Relaxed structures: P63/mmc Pt2B(0001) on Cmc21 Si2N2O(010)

6 cells of Pt2B(0001) on 1 of Si2N2O(010), with [1-100] along [001]; the film is strained by +1.2% and −4.2% in the plane and +1.8% along its normal. The learned potential PET-MAD placed the film on the substrate, for up to three pairs of terminations. DFT then relaxed up to 6 Å on each side of the interface, with the rest of the substrate held and the rest of the film rigid, and the same atoms of each slab alone.

The interface (18 B, 28 N, 14 O, 36 Pt and 28 Si atoms), relaxed in r2SCAN+rVV10:
124
Lattice="4.8488 0 0 0 8.8743 0 0 0 48" pbc="T T F"
N 3.146 2.575 7.439
O 0.42 4.437 7.423
N 3.148 6.303 7.434
Si 4.65 2.983 7.795
Si 4.651 5.891 7.794
O 2.526 0.001 8.331
Si 2.441 1.605 8.602
Si 2.442 7.27 8.601
N 0.771 2.058 8.819
N 0.772 6.817 8.817
N 3.169 1.896 10.186
N 3.17 6.978 10.186
Si 4.847 1.571 10.314
Si 4.848 7.303 10.312
O 0.305 0 10.556
O 2.665 4.436 11.056
Si 2.427 2.857 11.399
Si 2.427 6.016 11.4
N 0.75 2.496 11.556
N 0.751 6.38 11.556
N 3.174 2.507 12.917
N 3.174 6.367 12.917
Si 4.848 2.869 13.065
Si 4.848 6.005 13.065
O 0.255 4.437 13.405
O 2.679 0 13.809
Si 2.423 1.568 14.149
Si 2.423 7.306 14.149
N 0.749 1.93 14.297
N 0.749 6.944 14.297
N 3.174 1.93 15.662
N 3.174 6.944 15.662
Si 4.848 1.568 15.809
Si 4.848 7.306 15.809
O 0.255 0 16.15
O 2.679 4.437 16.553
Si 2.423 2.869 16.894
Si 2.423 6.005 16.894
N 0.749 2.507 17.041
N 0.749 6.367 17.041
N 3.174 2.507 18.406
N 3.174 6.367 18.406
Si 4.848 2.869 18.554
Si 4.848 6.005 18.554
O 0.255 4.437 18.894
O 2.679 0 19.298
Si 2.423 1.568 19.639
Si 2.423 7.306 19.639
N 0.749 1.93 19.786
N 0.749 6.944 19.786
N 3.177 1.936 21.151
N 3.177 6.938 21.151
Si 4.848 1.563 21.296
Si 4.848 7.311 21.296
O 0.249 0 21.63
O 2.665 4.437 22.054
Si 2.426 2.865 22.391
Si 2.426 6.008 22.391
N 0.759 2.476 22.538
N 0.759 6.398 22.538
N 3.189 2.503 23.904
N 3.189 6.371 23.904
Si 4.846 2.87 24.035
Si 4.846 6.004 24.035
O 0.23 4.437 24.306
O 2.405 0 24.397
Si 2.392 1.496 25.058
Si 2.392 7.378 25.058
N 0.791 2.07 25.315
N 0.791 6.804 25.315
Pt 0.708 2.841 27.242
Pt 0.708 6.032 27.242
Pt 3.107 1.465 27.323
Pt 3.148 4.437 27.312
Pt 3.107 7.409 27.323
Pt 0.708 0 27.379
B 1.433 4.437 28.537
B 3.896 3.014 28.706
B 3.896 5.86 28.706
B 3.922 0 28.801
B 1.487 1.452 28.77
B 1.487 7.421 28.77
Pt 0.727 2.995 30.015
Pt 0.727 5.879 30.015
Pt 3.174 1.51 30.082
Pt 3.174 7.364 30.082
Pt 0.746 0 30.182
Pt 3.12 4.437 30.154
Pt 4.787 1.478 32.488
Pt 2.362 2.957 32.488
Pt 4.787 4.436 32.488
Pt 2.362 5.915 32.488
Pt 4.787 7.394 32.488
Pt 2.362 8.873 32.488
B 1.6 1.477 33.903
B 4.024 2.956 33.903
B 1.6 4.435 33.903
B 4.024 5.914 33.903
B 1.6 7.393 33.903
B 4.024 8.872 33.903
Pt 4.785 1.476 35.317
Pt 2.361 2.956 35.317
Pt 4.785 4.435 35.317
Pt 2.361 5.914 35.317
Pt 4.785 7.393 35.317
Pt 2.361 8.872 35.317
Pt 1.635 1.476 37.72
Pt 4.06 2.955 37.72
Pt 1.635 4.434 37.72
Pt 4.06 5.913 37.72
Pt 1.635 7.392 37.72
Pt 4.06 8.871 37.72
B 4.828 1.471 39.195
B 2.403 2.95 39.195
B 4.828 4.429 39.195
B 2.403 5.908 39.195
B 4.828 7.387 39.195
B 2.403 8.866 39.195
Pt 1.645 1.465 40.572
Pt 4.069 2.944 40.572
Pt 1.645 4.423 40.572
Pt 4.069 5.902 40.572
Pt 1.645 7.381 40.572
Pt 4.069 8.86 40.572

The strained slab of P63/mmc Pt2B(0001) alone (18 B and 36 Pt atoms), relaxed in r2SCAN+rVV10:
54
Lattice="4.8488 0 0 0 8.8743 0 0 0 26.88" pbc="T T F"
Pt 3.133 1.476 6.772
Pt 0.709 2.955 6.772
Pt 3.135 4.435 6.772
Pt 0.711 5.914 6.772
Pt 3.134 7.392 6.771
Pt 0.709 8.872 6.771
B 3.873 0 8.164
B 1.449 1.478 8.164
B 3.873 2.957 8.164
B 1.449 4.437 8.163
B 3.873 5.916 8.164
B 1.449 7.395 8.163
Pt 0.681 0.002 9.623
Pt 3.106 1.481 9.623
Pt 0.682 2.961 9.623
Pt 3.105 4.44 9.623
Pt 0.68 5.918 9.623
Pt 3.105 7.398 9.623
Pt 3.798 0.01 12.026
Pt 1.373 1.489 12.026
Pt 3.798 2.968 12.026
Pt 1.373 4.447 12.026
Pt 3.798 5.926 12.026
Pt 1.373 7.405 12.026
B 0.61 0.009 13.441
B 3.035 1.488 13.441
B 0.61 2.967 13.441
B 3.035 4.446 13.441
B 0.61 5.925 13.441
B 3.035 7.404 13.441
Pt 3.796 0.009 14.855
Pt 1.372 1.488 14.855
Pt 3.796 2.967 14.855
Pt 1.372 4.446 14.855
Pt 3.796 5.925 14.855
Pt 1.372 7.404 14.855
Pt 0.646 0.008 17.258
Pt 3.071 1.487 17.258
Pt 0.646 2.966 17.258
Pt 3.071 4.445 17.258
Pt 0.646 5.925 17.258
Pt 3.071 7.404 17.258
B 3.838 0.003 18.733
B 1.414 1.482 18.733
B 3.838 2.961 18.733
B 1.414 4.44 18.733
B 3.838 5.919 18.733
B 1.414 7.398 18.733
Pt 3.08 1.476 20.11
Pt 0.655 2.955 20.11
Pt 3.08 4.434 20.11
Pt 0.655 5.913 20.11
Pt 3.08 7.393 20.11
Pt 0.655 8.872 20.11

The interface (18 B, 28 N, 14 O, 36 Pt and 28 Si atoms), relaxed in r2SCAN+rVV10:
124
Lattice="4.8488 0 0 0 8.8743 0 0 0 48" pbc="T T F"
O 2.941 0.002 7.101
N 0.738 1.727 7.644
N 0.739 7.149 7.645
Si 2.283 1.341 7.774
Si 2.285 7.535 7.771
N 3.2 1.956 9.018
N 3.2 6.92 9.016
Si 0.031 1.547 9.152
Si 0.031 7.331 9.152
O 0.117 0.002 9.712
O 2.716 4.438 9.905
Si 2.417 2.892 10.258
Si 2.416 5.984 10.259
N 0.75 2.534 10.386
N 0.75 6.344 10.386
N 3.174 2.513 11.756
N 3.175 6.363 11.755
Si 0 2.872 11.9
Si 0 6.002 11.901
O 0.246 4.437 12.257
O 2.679 0 12.641
Si 2.423 1.568 12.982
Si 2.423 7.306 12.982
N 0.749 1.93 13.129
N 0.749 6.944 13.129
N 3.174 1.93 14.494
N 3.174 6.944 14.494
Si 4.848 1.568 14.642
Si 4.848 7.306 14.642
O 0.255 0 14.982
O 2.679 4.437 15.386
Si 2.423 2.869 15.726
Si 2.423 6.005 15.726
N 0.749 2.507 15.874
N 0.749 6.367 15.874
N 3.174 2.507 17.239
N 3.174 6.367 17.239
Si 4.848 2.869 17.386
Si 4.848 6.005 17.386
O 0.255 4.437 17.727
O 2.679 0 18.13
Si 2.423 1.568 18.471
Si 2.423 7.306 18.471
N 0.749 1.93 18.618
N 0.749 6.944 18.618
N 3.174 1.93 19.983
N 3.174 6.944 19.983
Si 4.848 1.568 20.131
Si 4.848 7.306 20.131
O 0.254 0 20.474
O 2.687 4.437 20.89
Si 2.424 2.868 21.223
Si 2.424 6.007 21.223
N 0.748 2.509 21.355
N 0.748 6.365 21.355
N 3.168 2.508 22.748
N 3.168 6.367 22.748
Si 4.833 2.885 22.849
Si 4.833 5.99 22.849
O 0.243 4.437 23.182
O 2.503 0 23.43
Si 2.4 1.536 23.96
Si 2.4 7.338 23.96
N 0.755 2.014 24.099
N 0.755 6.861 24.099
N 3.159 1.702 25.484
N 3.159 7.174 25.484
Si 4.838 1.64 25.561
Si 4.838 7.236 25.561
O 0.482 0.001 25.729
Pt 2.819 1.519 27.576
Pt 0.383 2.842 27.624
Pt 0.383 6.035 27.624
Pt 2.819 7.357 27.575
Pt 2.795 4.438 27.665
Pt 0.412 0.001 27.861
B 2.058 2.993 29.016
B 4.469 4.438 28.994
B 2.057 5.884 29.016
B 2.126 0.001 29.05
B 4.505 1.502 29.173
B 4.506 7.375 29.173
Pt 2.813 1.511 30.38
Pt 0.424 3.014 30.415
Pt 0.424 5.862 30.415
Pt 2.814 7.365 30.38
Pt 0.406 0.001 30.522
Pt 2.863 4.438 30.506
Pt 3.593 0.004 32.835
Pt 1.168 1.483 32.835
Pt 3.593 2.962 32.835
Pt 1.168 4.441 32.835
Pt 3.593 5.92 32.835
Pt 1.168 7.399 32.835
B 1.931 0.003 34.25
B 4.355 1.482 34.25
B 1.931 2.961 34.25
B 4.355 4.44 34.25
B 1.931 5.919 34.25
B 4.355 7.398 34.25
Pt 3.594 0.003 35.664
Pt 1.169 1.482 35.664
Pt 3.594 2.961 35.664
Pt 1.169 4.44 35.664
Pt 3.594 5.919 35.664
Pt 1.169 7.398 35.664
Pt 1.895 0.002 38.067
Pt 4.319 1.481 38.067
Pt 1.895 2.96 38.067
Pt 4.319 4.439 38.067
Pt 1.895 5.918 38.067
Pt 4.319 7.398 38.067
B 1.127 1.476 39.542
B 3.552 2.955 39.542
B 1.127 4.434 39.542
B 3.552 5.913 39.542
B 1.127 7.392 39.542
B 3.552 8.871 39.542
Pt 4.31 1.47 40.919
Pt 1.886 2.95 40.919
Pt 4.31 4.428 40.919
Pt 1.886 5.908 40.919
Pt 4.31 7.387 40.919
Pt 1.886 8.866 40.919
